Relaxed structures from a DFT study of Si on Rh's site at the 1/2⟨110⟩ 60° dislocation in Rh (Fm-3m)

They can include metastable forms and reference structures, such as a clean host or a free molecule. Learned potentials proposed many of the starting structures, and made any amorphous part.

The defect in the dipole's cell (Rh629Si), relaxed in PBEsol with the first 420 atoms held:
630
Lattice="40.6923 0 -0.6684 1.2043 26.2167 0.6924 0 0 8.0214" pbc="T T T"
Rh 19.523 1.009 -0.283
Rh 24.29 0.858 -0.246
Rh 25.884 3.016 -0.175
Rh 21.156 3.115 -0.21
Rh 22.783 5.244 -0.15
Rh 38.204 7.618 -0.202
Rh 30.61 3.037 -0.112
Rh 35.337 3.162 -0.056
Rh 27.461 5.187 -0.125
Rh 32.133 5.243 -0.098
Rh 36.815 5.379 -0.078
Rh 24.398 7.395 -0.107
Rh 29.011 7.377 -0.102
Rh 19.806 7.525 -0.113
Rh 33.62 7.463 -0.122
Rh 25.966 9.565 -0.075
Rh 21.406 9.667 -0.066
Rh 40.088 3.338 0.003
Rh 22.964 11.813 -0.026
Rh 23.121 18.385 0.141
Rh 2.021 7.829 0.24
Rh 22.22 22.829 0.285
Rh 23.88 24.935 0.37
Rh 0.868 5.543 0.703
Rh 2.701 1.299 0.774
Rh 7.524 1.367 0.937
Rh 4.237 3.482 0.891
Rh 17.13 1.117 1.041
Rh 12.33 1.321 1.006
Rh 9.119 3.534 1.036
Rh 40.47 7.722 1.049
Rh 21.91 0.917 1.071
Rh 23.523 3.05 1.142
Rh 18.78 3.206 1.115
Rh 13.991 3.427 1.091
Rh 5.761 5.64 1.101
Rh 28.246 3.013 1.191
Rh 25.124 5.201 1.198
Rh 29.797 5.202 1.227
Rh 20.435 5.313 1.179
Rh 34.471 5.305 1.249
Rh 15.682 5.508 1.171
Rh 10.679 5.668 1.161
Rh 22.096 7.448 1.227
Rh 26.704 7.371 1.234
Rh 31.317 7.41 1.23
Rh 35.918 7.533 1.186
Rh 17.535 7.624 1.223
Rh 13.092 7.872 1.235
Rh 32.972 3.09 1.255
Rh 37.709 3.246 1.306
Rh 39.172 5.462 1.281
Rh 8.712 7.89 1.279
Rh 23.683 9.601 1.267
Rh 19.139 9.757 1.275
Rh 14.644 9.988 1.295
Rh 10.167 10.113 1.344
Rh 25.233 11.763 1.299
Rh 20.701 11.896 1.32
Rh 16.198 12.118 1.341
Rh 4.257 7.856 1.431
Rh 5.706 10.07 1.444
Rh 7.198 12.293 1.428
Rh 11.697 12.292 1.371
Rh 22.263 14.033 1.359
Rh 17.765 14.255 1.383
Rh 13.247 14.443 1.402
Rh 8.709 14.504 1.432
Rh 19.325 16.389 1.43
Rh 14.805 16.59 1.442
Rh 2.382 25.305 1.436
Rh 2.685 12.212 1.54
Rh 4.172 14.444 1.496
Rh 5.676 16.668 1.478
Rh 10.244 16.691 1.451
Rh 20.916 18.511 1.486
Rh 16.405 18.732 1.489
Rh 7.199 18.879 1.478
Rh 11.812 18.861 1.483
Rh 22.987 20.644 1.546
Rh 18.137 20.854 1.539
Rh 4.077 21.012 1.474
Rh 13.427 21.012 1.526
Rh 8.749 21.069 1.501
Rh 5.6 23.218 1.488
Rh 7.151 25.407 1.544
Rh 1.209 9.975 1.613
Rh 19.818 22.943 1.608
Rh 15.054 23.141 1.586
Rh 10.326 23.24 1.551
Rh 11.919 25.398 1.622
Rh 21.478 25.03 1.687
Rh 16.687 25.248 1.658
Rh 0.304 1.219 2.051
Rh 1.797 3.434 2.077
Rh 5.11 1.342 2.204
Rh 9.931 1.367 2.315
Rh 6.673 3.512 2.323
Rh 3.327 5.594 2.303
Rh 24.29 0.858 2.428
Rh 19.523 1.009 2.391
Rh 14.732 1.227 2.363
Rh 16.392 3.313 2.441
Rh 11.568 3.517 2.406
Rh 25.884 3.016 2.499
Rh 21.156 3.115 2.464
Rh 22.783 5.244 2.524
Rh 27.461 5.187 2.549
Rh 18.073 5.403 2.511
Rh 13.223 5.612 2.504
Rh 8.193 5.663 2.482
Rh 38.204 7.618 2.472
Rh 30.61 3.037 2.562
Rh 35.337 3.162 2.617
Rh 32.133 5.243 2.576
Rh 36.815 5.379 2.596
Rh 24.398 7.395 2.567
Rh 29.011 7.377 2.572
Rh 19.806 7.525 2.561
Rh 33.62 7.463 2.552
Rh 15.296 7.746 2.563
Rh 10.905 7.923 2.589
Rh 25.966 9.565 2.599
Rh 21.406 9.667 2.608
Rh 16.886 9.868 2.619
Rh 22.964 11.813 2.648
Rh 40.088 3.338 2.677
Rh 6.492 7.859 2.666
Rh 7.936 10.096 2.723
Rh 12.404 10.082 2.652
Rh 18.446 12.002 2.666
Rh 13.949 12.223 2.691
Rh 9.446 12.31 2.731
Rh 20.013 14.139 2.709
Rh 15.511 14.36 2.73
Rh 4.946 12.263 2.812
Rh 6.442 14.485 2.795
Rh 10.978 14.492 2.751
Rh 21.568 16.268 2.755
Rh 17.072 16.499 2.775
Rh 7.96 16.694 2.798
Rh 12.528 16.655 2.783
Rh 23.121 18.385 2.815
Rh 18.676 18.633 2.826
Rh 4.893 18.845 2.82
Rh 14.114 18.809 2.823
Rh 9.506 18.885 2.816
Rh 6.413 21.054 2.822
Rh 3.238 23.165 2.794
Rh 4.764 25.371 2.82
Rh 2.021 7.829 2.913
Rh 3.464 10.04 2.855
Rh 20.527 20.749 2.879
Rh 15.775 20.943 2.871
Rh 11.086 21.055 2.852
Rh 17.43 23.051 2.935
Rh 7.963 23.243 2.859
Rh 12.687 23.206 2.908
Rh 9.538 25.418 2.928
Rh 22.22 22.829 2.959
Rh 23.88 24.935 3.044
Rh 19.08 25.14 3.009
Rh 14.3 25.339 2.979
Rh 2.701 1.299 3.447
Rh 0.868 5.543 3.376
Rh 7.524 1.367 3.611
Rh 4.237 3.482 3.565
Rh 21.91 0.917 3.744
Rh 17.13 1.117 3.714
Rh 12.33 1.321 3.679
Rh 9.119 3.534 3.71
Rh 40.47 7.722 3.722
Rh 23.523 3.05 3.816
Rh 18.78 3.206 3.788
Rh 13.991 3.427 3.765
Rh 15.682 5.508 3.845
Rh 5.761 5.64 3.775
Rh 10.679 5.668 3.835
Rh 28.247 3.013 3.864
Rh 32.972 3.09 3.929
Rh 25.124 5.201 3.871
Rh 29.797 5.202 3.901
Rh 20.435 5.313 3.852
Rh 34.471 5.305 3.923
Rh 22.096 7.448 3.901
Rh 26.704 7.371 3.908
Rh 31.317 7.41 3.904
Rh 35.918 7.533 3.86
Rh 17.535 7.624 3.897
Rh 13.092 7.872 3.909
Rh 23.683 9.601 3.941
Rh 19.139 9.757 3.949
Rh 37.709 3.246 3.98
Rh 39.172 5.462 3.955
Rh 8.712 7.89 3.953
Rh 14.644 9.988 3.969
Rh 10.167 10.113 4.018
Rh 25.233 11.763 3.972
Rh 20.7 11.896 3.994
Rh 16.198 12.118 4.015
Rh 11.697 12.292 4.044
Rh 22.263 14.033 4.033
Rh 4.257 7.856 4.105
Rh 5.706 10.07 4.117
Rh 7.198 12.293 4.102
Rh 17.765 14.255 4.057
Rh 13.247 14.443 4.076
Rh 8.709 14.504 4.106
Rh 19.325 16.389 4.104
Rh 14.805 16.59 4.116
Rh 10.244 16.691 4.125
Rh 4.077 21.012 4.148
Rh 2.382 25.305 4.11
Rh 2.685 12.212 4.213
Rh 4.172 14.444 4.17
Rh 5.676 16.668 4.152
Rh 20.916 18.511 4.16
Rh 16.405 18.732 4.162
Rh 7.199 18.879 4.152
Rh 11.812 18.861 4.156
Rh 22.987 20.644 4.22
Rh 18.137 20.854 4.213
Rh 13.427 21.012 4.2
Rh 8.749 21.069 4.175
Rh 5.6 23.218 4.161
Rh 10.326 23.24 4.225
Rh 7.151 25.407 4.217
Rh 1.209 9.975 4.286
Rh 19.818 22.943 4.282
Rh 15.054 23.141 4.26
Rh 16.687 25.248 4.332
Rh 11.919 25.398 4.295
Rh 21.478 25.03 4.36
Rh 0.304 1.219 4.725
Rh 1.797 3.434 4.751
Rh 5.11 1.342 4.877
Rh 14.732 1.227 5.036
Rh 9.931 1.367 4.989
Rh 6.672 3.512 4.996
Rh 3.327 5.594 4.977
Rh 24.29 0.858 5.102
Rh 19.523 1.009 5.065
Rh 21.156 3.115 5.138
Rh 16.392 3.313 5.115
Rh 11.568 3.517 5.079
Rh 38.204 7.618 5.146
Rh 25.884 3.016 5.173
Rh 30.61 3.037 5.236
Rh 22.783 5.244 5.198
Rh 27.461 5.187 5.223
Rh 32.133 5.243 5.25
Rh 18.073 5.403 5.184
Rh 13.223 5.612 5.177
Rh 8.193 5.663 5.156
Rh 24.398 7.395 5.241
Rh 29.011 7.377 5.246
Rh 19.806 7.525 5.234
Rh 33.62 7.463 5.226
Rh 15.296 7.746 5.237
Rh 35.337 3.162 5.291
Rh 40.088 3.338 5.35
Rh 36.815 5.379 5.27
Rh 6.492 7.859 5.34
Rh 10.905 7.923 5.263
Rh 25.966 9.565 5.272
Rh 21.406 9.667 5.282
Rh 16.886 9.868 5.293
Rh 12.404 10.082 5.325
Rh 22.964 11.813 5.321
Rh 18.446 12.002 5.34
Rh 7.936 10.096 5.397
Rh 13.949 12.223 5.365
Rh 9.446 12.31 5.404
Rh 20.013 14.139 5.382
Rh 15.511 14.36 5.403
Rh 10.978 14.492 5.425
Rh 21.568 16.268 5.429
Rh 17.072 16.499 5.448
Rh 3.464 10.04 5.529
Rh 4.946 12.263 5.486
Rh 6.442 14.485 5.469
Rh 7.96 16.694 5.472
Rh 12.528 16.655 5.456
Rh 23.121 18.385 5.488
Rh 18.676 18.633 5.5
Rh 4.893 18.845 5.494
Rh 14.114 18.809 5.497
Rh 9.506 18.885 5.49
Rh 15.775 20.943 5.544
Rh 6.413 21.054 5.496
Rh 11.086 21.055 5.526
Rh 3.238 23.165 5.468
Rh 7.963 23.243 5.533
Rh 4.764 25.371 5.494
Rh 2.021 7.829 5.587
Rh 20.527 20.749 5.552
Rh 22.22 22.829 5.633
Rh 17.43 23.051 5.608
Rh 12.687 23.206 5.582
Rh 9.538 25.418 5.602
Rh 23.88 24.935 5.718
Rh 19.08 25.14 5.682
Rh 14.3 25.339 5.653
Rh 0.868 5.543 6.05
Rh 2.701 1.299 6.121
Rh 4.237 3.482 6.239
Rh 7.524 1.367 6.284
Rh 21.91 0.917 6.418
Rh 17.13 1.117 6.388
Rh 12.33 1.321 6.353
Rh 13.991 3.427 6.438
Rh 9.119 3.534 6.383
Rh 5.761 5.64 6.449
Rh 40.47 7.722 6.396
Rh 23.523 3.05 6.489
Rh 28.247 3.013 6.538
Rh 18.78 3.206 6.462
Rh 25.124 5.201 6.545
Rh 20.435 5.313 6.526
Rh 15.682 5.508 6.518
Rh 10.679 5.668 6.509
Rh 35.918 7.533 6.533
Rh 32.972 3.09 6.603
Rh 29.797 5.202 6.575
Rh 34.471 5.305 6.596
Rh 39.172 5.462 6.629
Rh 22.096 7.448 6.574
Rh 26.704 7.371 6.581
Rh 31.317 7.41 6.577
Rh 17.535 7.624 6.571
Rh 8.712 7.89 6.627
Rh 13.092 7.872 6.583
Rh 23.683 9.601 6.614
Rh 19.139 9.757 6.622
Rh 14.644 9.988 6.643
Rh 25.233 11.763 6.646
Rh 37.709 3.246 6.654
Rh 10.167 10.113 6.691
Rh 20.701 11.896 6.667
Rh 16.198 12.118 6.689
Rh 11.697 12.292 6.718
Rh 22.263 14.033 6.706
Rh 17.765 14.255 6.731
Rh 4.257 7.856 6.778
Rh 5.706 10.071 6.791
Rh 7.198 12.293 6.775
Rh 4.172 14.444 6.843
Rh 13.247 14.443 6.75
Rh 8.709 14.504 6.78
Rh 19.325 16.389 6.778
Rh 14.805 16.59 6.79
Rh 5.676 16.668 6.826
Rh 10.244 16.691 6.799
Rh 20.916 18.511 6.834
Rh 16.405 18.732 6.836
Rh 7.199 18.879 6.826
Rh 11.812 18.861 6.83
Rh 4.077 21.012 6.821
Rh 8.749 21.069 6.848
Rh 5.6 23.218 6.835
Rh 2.382 25.305 6.784
Rh 2.685 12.212 6.887
Rh 22.987 20.644 6.893
Rh 18.137 20.854 6.886
Rh 13.427 21.012 6.874
Rh 15.054 23.141 6.934
Rh 10.326 23.24 6.898
Rh 7.151 25.407 6.891
Rh 1.209 9.975 6.96
Rh 19.818 22.943 6.956
Rh 21.478 25.03 7.035
Rh 16.687 25.248 7.006
Rh 11.919 25.398 6.969
Rh 0.304 1.219 7.398
Rh 1.797 3.434 7.424
Rh 5.11 1.342 7.551
Rh 14.732 1.227 7.71
Rh 9.931 1.367 7.662
Rh 6.672 3.512 7.67
Rh 3.327 5.594 7.651
Rh 16.392 3.313 7.788
Rh 11.568 3.517 7.753
Rh 8.193 5.663 7.829
Rh 18.073 5.403 7.858
Rh 13.223 5.612 7.851
Rh 15.296 7.746 7.911
Rh 10.905 7.924 7.936
Rh 6.492 7.859 8.014
Rh 16.886 9.868 7.967
Rh 12.404 10.082 7.999
Rh 18.446 12.002 8.014
Rh 13.949 12.223 8.038
Rh 7.936 10.096 8.07
Rh 9.446 12.31 8.078
Rh 20.013 14.139 8.057
Rh 15.511 14.36 8.078
Rh 6.442 14.485 8.143
Rh 10.978 14.492 8.1
Rh 21.568 16.268 8.102
Rh 17.072 16.499 8.123
Rh 7.96 16.694 8.146
Rh 12.528 16.655 8.131
Rh 3.238 23.165 8.142
Rh 3.464 10.04 8.202
Rh 4.946 12.263 8.16
Rh 18.676 18.633 8.174
Rh 4.893 18.845 8.168
Rh 14.114 18.809 8.171
Rh 9.506 18.885 8.164
Rh 20.527 20.749 8.227
Rh 15.775 20.943 8.219
Rh 6.413 21.054 8.171
Rh 11.086 21.055 8.2
Rh 7.963 23.243 8.207
Rh 4.764 25.371 8.168
Rh 17.43 23.051 8.283
Rh 12.687 23.206 8.256
Rh 14.3 25.339 8.327
Rh 9.538 25.418 8.276
Rh 19.08 25.14 8.357
Rh 39.64 9.877 -0.3
Rh 29.057 0.85 -0.176
Rh 35.098 9.699 -0.166
Rh 36.581 11.945 -0.228
Rh 33.825 0.945 -0.069
Rh 30.535 9.589 -0.097
Rh 32.041 11.813 -0.109
Rh 33.531 14.049 -0.144
Rh 38.593 1.118 0.003
Rh 27.504 11.755 -0.05
Rh 24.516 13.965 0.01
Rh 29.021 13.97 -0.037
Rh 26.049 16.143 0.046
Rh 30.525 16.204 -0.035
Rh 27.505 18.365 0.116
Rh 32.034 18.449 0.059
Rh 25.524 20.588 0.222
Rh 30.431 20.62 0.275
Rh 27.085 22.722 0.342
Rh 28.681 24.891 0.433
Rh 31.966 22.774 0.463
Rh 35.298 20.615 0.647
Rh 33.504 24.947 0.586
Rh 36.798 22.899 0.688
Rh 38.286 25.118 0.691
Rh 40.082 20.875 0.771
Rh 41.562 23.092 0.757
Rh 40.327 14.305 0.938
Rh 38.704 18.635 0.897
Rh 38.846 12.042 1.03
Rh 37.274 16.368 1
Rh 26.671 0.839 1.118
Rh 37.373 9.779 1.112
Rh 35.796 14.114 1.101
Rh 31.444 0.882 1.22
Rh 32.818 9.635 1.213
Rh 34.31 11.873 1.177
Rh 32.767 16.238 1.231
Si 34.186 18.416 1.167
Rh 36.205 1.028 1.305
Rh 28.252 9.565 1.255
Rh 29.773 11.778 1.264
Rh 26.769 13.947 1.329
Rh 31.269 13.992 1.255
Rh 28.283 16.163 1.347
Rh 23.81 16.175 1.404
Rh 29.728 18.4 1.414
Rh 1.113 16.556 1.541
Rh 25.311 18.331 1.472
Rh 2.589 18.792 1.491
Rh 28.008 20.592 1.578
Rh 24.639 22.739 1.646
Rh 32.856 20.595 1.696
Rh 29.529 22.748 1.72
Rh 26.276 24.89 1.734
Rh 31.095 24.914 1.83
Rh 34.393 22.789 1.941
Rh 35.894 25.023 1.984
Rh 37.72 20.784 2.081
Rh 39.187 23.004 2.062
Rh 40.687 25.219 2.064
Rh 36.352 18.542 2.233
Rh 40.987 18.722 2.184
Rh 41.112 12.136 2.285
Rh 39.532 16.475 2.264
Rh 39.64 9.876 2.374
Rh 36.581 11.945 2.445
Rh 38.059 14.211 2.351
Rh 35.008 16.261 2.444
Rh 29.056 0.85 2.497
Rh 35.098 9.698 2.508
Rh 33.53 14.045 2.526
Rh 33.825 0.945 2.604
Rh 30.534 9.587 2.577
Rh 27.503 11.752 2.624
Rh 32.039 11.808 2.566
Rh 29.017 13.966 2.638
Rh 30.51 16.184 2.632
Rh 38.598 1.122 2.677
Rh 24.516 13.965 2.684
Rh 26.05 16.142 2.72
Rh 31.922 18.398 2.72
Rh 3.393 16.621 2.839
Rh 27.503 18.364 2.791
Rh 1.738 20.95 2.794
Rh 1.903 14.384 2.881
Rh 25.521 20.588 2.896
Rh 30.423 20.616 2.947
Rh 27.083 22.723 3.015
Rh 31.956 22.769 3.133
Rh 28.68 24.891 3.106
Rh 35.34 20.706 3.333
Rh 33.504 24.945 3.258
Rh 40.08 20.876 3.442
Rh 36.805 22.91 3.36
Rh 41.564 23.092 3.43
Rh 38.297 25.127 3.364
Rh 40.328 14.303 3.611
Rh 38.685 18.637 3.552
Rh 38.849 12.038 3.703
Rh 37.261 16.382 3.669
Rh 26.671 0.84 3.792
Rh 37.373 9.782 3.788
Rh 35.795 14.109 3.783
Rh 34.181 18.421 3.785
Rh 31.445 0.88 3.893
Rh 28.251 9.562 3.929
Rh 32.818 9.633 3.887
Rh 29.77 11.771 3.939
Rh 34.308 11.866 3.852
Rh 31.271 13.992 3.928
Rh 32.752 16.212 3.903
Rh 36.207 1.03 3.979
Rh 26.769 13.946 4.004
Rh 28.281 16.16 4.023
Rh 23.811 16.175 4.078
Rh 25.314 18.332 4.15
Rh 29.714 18.407 4.102
Rh 1.115 16.556 4.215
Rh 2.592 18.792 4.165
Rh 27.992 20.595 4.253
Rh 24.639 22.74 4.32
Rh 32.854 20.658 4.386
Rh 29.52 22.745 4.394
Rh 26.277 24.89 4.408
Rh 31.092 24.911 4.5
Rh 34.397 22.81 4.621
Rh 39.19 23.006 4.736
Rh 35.897 25.028 4.658
Rh 40.688 25.221 4.738
Rh 37.725 20.786 4.755
Rh 39.534 16.469 4.931
Rh 40.973 18.721 4.853
Rh 39.641 9.875 5.048
Rh 41.113 12.136 4.96
Rh 38.066 14.207 5.02
Rh 36.428 18.529 4.97
Rh 36.578 11.955 5.118
Rh 35.005 16.292 5.127
Rh 29.058 0.846 5.171
Rh 35.098 9.699 5.182
Rh 32.039 11.812 5.24
Rh 33.531 14.044 5.203
Rh 33.826 0.946 5.279
Rh 30.535 9.588 5.251
Rh 27.503 11.753 5.298
Rh 29.02 13.967 5.312
Rh 30.517 16.196 5.309
Rh 38.597 1.122 5.35
Rh 24.517 13.965 5.358
Rh 26.051 16.143 5.395
Rh 31.972 18.419 5.355
Rh 3.394 16.621 5.513
Rh 27.515 18.363 5.471
Rh 1.735 20.95 5.466
Rh 1.903 14.384 5.555
Rh 25.52 20.589 5.571
Rh 30.429 20.615 5.621
Rh 27.082 22.723 5.69
Rh 31.952 22.777 5.804
Rh 28.68 24.89 5.781
Rh 33.501 24.951 5.933
Rh 35.336 20.711 5.982
Rh 36.807 22.91 6.038
Rh 38.296 25.126 6.037
Rh 40.087 20.877 6.118
Rh 41.563 23.092 6.105
Rh 38.707 18.635 6.227
Rh 40.328 14.305 6.286
Rh 37.272 16.363 6.332
Rh 38.847 12.041 6.377
Rh 35.798 14.111 6.446
Rh 26.671 0.839 6.466
Rh 37.373 9.781 6.458
Rh 34.309 11.87 6.526
Rh 31.446 0.883 6.569
Rh 28.251 9.563 6.603
Rh 32.817 9.634 6.561
Rh 29.771 11.774 6.612
Rh 31.272 14.001 6.605
Rh 32.762 16.229 6.575
Rh 34.204 18.439 6.563
Rh 36.207 1.029 6.653
Rh 26.769 13.948 6.678
Rh 28.286 16.162 6.698
Rh 23.81 16.174 6.752
Rh 25.309 18.332 6.82
Rh 29.738 18.405 6.775
Rh 2.584 18.792 6.835
Rh 1.114 16.554 6.888
Rh 28.006 20.595 6.927
Rh 32.853 20.674 7.041
Rh 24.639 22.74 6.994
Rh 29.527 22.748 7.069
Rh 26.276 24.89 7.082
Rh 31.093 24.914 7.179
Rh 34.404 22.805 7.303
Rh 35.895 25.025 7.332
Rh 37.721 20.785 7.432
Rh 39.19 23.005 7.409
Rh 40.688 25.221 7.412
Rh 40.986 18.722 7.531
Rh 41.112 12.136 7.633
Rh 39.532 16.474 7.608
Rh 36.492 18.5 7.617
Rh 38.061 14.207 7.696
Rh 35.012 16.295 7.812
Rh 1.739 20.951 8.142
Rh 1.902 14.384 8.229
Rh 3.393 16.621 8.187
